Relaxed structures: F-43m InP(110) on P42/mnm TiO2(110)

3 cells of InP(110) on 4 of TiO2(110), with [001] along [001]; the film is strained by +3.9% and +0.5% in the plane and −1.1% along its normal. The learned potential PET-MAD placed the film on the substrate, for up to three pairs of terminations. DFT then relaxed up to 6 Å on each side of the interface, with the rest of the substrate held and the rest of the film rigid, and the same atoms of each slab alone.

The strained slab of F-43m InP(110) alone (33 In and 33 P atoms), relaxed in r2SCAN+rVV10:
66
Lattice="5.9148 0 0 0 12.9754 0 0 0 34.56" pbc="T T F"
P 3.284 3.24 6.79
P 3.284 7.565 6.79
P 3.284 11.89 6.79
In 4.468 1.077 7.429
In 4.468 5.402 7.428
In 4.469 9.727 7.428
In 1.926 3.239 8.966
In 1.926 7.564 8.967
In 1.926 11.889 8.967
P 0.498 1.076 9.053
P 0.498 5.402 9.053
P 0.498 9.727 9.053
In 4.873 1.076 11.127
P 3.428 3.238 11.083
In 4.873 5.401 11.127
P 3.429 7.563 11.083
In 4.873 9.726 11.127
P 3.429 11.889 11.083
P 0.498 1.074 13.161
In 1.933 3.236 13.162
P 0.498 5.399 13.161
In 1.933 7.561 13.162
P 0.498 9.724 13.161
In 1.933 11.886 13.162
In 4.89 1.074 15.221
P 3.456 3.236 15.22
In 4.89 5.399 15.221
P 3.456 7.561 15.22
In 4.89 9.724 15.221
P 3.456 11.886 15.22
P 0.498 1.074 17.279
In 1.933 3.236 17.28
P 0.498 5.399 17.279
In 1.933 7.561 17.28
P 0.498 9.724 17.279
In 1.933 11.886 17.28
In 4.89 1.074 19.339
P 3.456 3.236 19.338
In 4.89 5.399 19.339
P 3.456 7.561 19.338
In 4.89 9.724 19.339
P 3.456 11.886 19.338
P 0.498 1.074 21.397
In 1.933 3.236 21.398
P 0.498 5.399 21.397
In 1.933 7.561 21.398
P 0.498 9.724 21.397
In 1.933 11.886 21.398
In 4.873 1.078 23.423
In 4.873 5.403 23.423
In 4.873 9.728 23.423
P 3.428 3.24 23.477
P 3.428 7.565 23.477
P 3.428 11.89 23.477
P 0.498 1.078 25.504
P 0.498 5.403 25.504
P 0.498 9.728 25.504
In 1.916 3.241 25.579
In 1.916 7.566 25.579
In 1.916 11.891 25.579
In 4.477 1.081 27.13
In 4.477 5.406 27.13
In 4.477 9.731 27.13
P 3.288 3.241 27.757
P 3.288 7.566 27.757
P 3.288 11.891 27.757
